Relaxed surfaces of PRhIr (F-43m)

Miller indices refer to the conventional cell with roughly a = 5.5 Å. A slab's termination, or an adsorbate's site, needn't be the most stable one. Unless it was free, the lattice is the bulk crystal's, which may come from another functional.

A (110) slab (4 Ir, 4 P and 4 Rh atoms), relaxed in RPBE:
12
Lattice="3.9526 0 0 0 5.5899 0 0 0 20.269" pbc="T T F"
Rh 1.976 1.443 7.172
P 0 5.578 7.203
Ir 1.976 4.247 7.292
Ir 0 1.36 9.132
P 1.976 2.766 9.124
Rh 0 4.171 9.202
Rh 1.976 1.376 11.067
Ir 1.976 4.155 11.137
P 0 5.561 11.145
Ir 0 1.452 12.977
P 1.976 2.783 13.066
Rh 0 4.238 13.097

A (110) slab with H added as an adsorbate (1 H, 8 Ir, 8 P and 8 Rh atoms), relaxed in RPBE with the first 12 atoms held:
25
Lattice="3.9526 5.5899 0 -3.9526 5.5899 0 0 0 20.269" pbc="T T F"
Rh -1.976 7.033 5.922
Rh 1.976 7.033 5.922
Ir -1.976 4.247 6.042
Ir 1.976 4.247 6.042
P 0 5.578 5.953
P 0 11.168 5.953
Ir 0 1.36 7.882
Ir 0 6.95 7.882
P -1.976 8.356 7.874
P 1.976 8.356 7.874
Rh 0 4.171 7.952
Rh 0 9.761 7.952
Rh -1.973 6.961 9.82
Rh 1.973 6.961 9.82
Ir -1.976 4.154 9.889
Ir 1.976 4.154 9.889
P 0 5.561 9.9
P 0 11.152 9.891
Ir 0 1.476 11.716
P -1.968 2.794 11.831
P 1.968 2.794 11.831
Ir 0 7.078 11.772
Rh 0 9.823 11.843
Rh 0 4.224 11.883
H -0.002 5.799 12.875

A (110) slab with S added as an adsorbate (8 Ir, 8 P, 8 Rh and 1 S atoms), relaxed in RPBE with the first 12 atoms held:
25
Lattice="3.9526 5.5899 0 -3.9526 5.5899 0 0 0 20.269" pbc="T T F"
Rh -1.976 7.033 5.922
Rh 1.976 7.033 5.922
Ir -1.976 4.247 6.042
Ir 1.976 4.247 6.042
P 0 5.578 5.953
P 0 11.168 5.953
Ir 0 1.36 7.882
Ir 0 6.95 7.882
P -1.976 8.356 7.874
P 1.976 8.356 7.874
Rh 0 4.171 7.952
Rh 0 9.761 7.952
Rh -2.029 6.965 9.833
Rh 2.029 6.965 9.833
Ir -2.001 4.162 9.889
Ir 2.001 4.162 9.889
P 0 5.562 9.884
P 0 11.147 9.907
Ir 0 7.05 11.675
Rh 0 4.215 11.814
P -1.985 8.36 11.808
P 1.985 8.36 11.808
Ir 0 1.419 11.919
Rh 0 9.78 11.973
S 0 0.085 13.693

A (110) slab with S added as an adsorbate (8 Ir, 8 P, 8 Rh and 1 S atoms), relaxed in RPBE with the first 12 atoms held:
25
Lattice="3.9526 5.5899 0 -3.9526 5.5899 0 0 0 20.269" pbc="T T F"
Rh -1.976 7.033 5.922
Rh 1.976 7.033 5.922
Ir -1.976 4.247 6.042
Ir 1.976 4.247 6.042
P 0 5.578 5.953
P 0 11.168 5.953
Ir 0 1.36 7.882
Ir 0 6.95 7.882
P -1.976 8.356 7.874
P 1.976 8.356 7.874
Rh 0 4.171 7.952
Rh 0 9.761 7.952
Ir 1.976 4.146 9.831
Rh 1.976 7.004 9.793
Ir -1.976 4.196 9.913
P 0.031 5.575 9.901
P 3.921 5.575 9.902
Rh -1.976 6.945 9.891
P -1.976 8.262 11.77
Ir -0.157 1.398 11.852
P -1.976 2.972 11.855
Rh 0.142 4.202 11.888
Ir 0.157 6.988 11.852
Rh -0.141 9.792 11.887
S 1.976 5.929 13.039
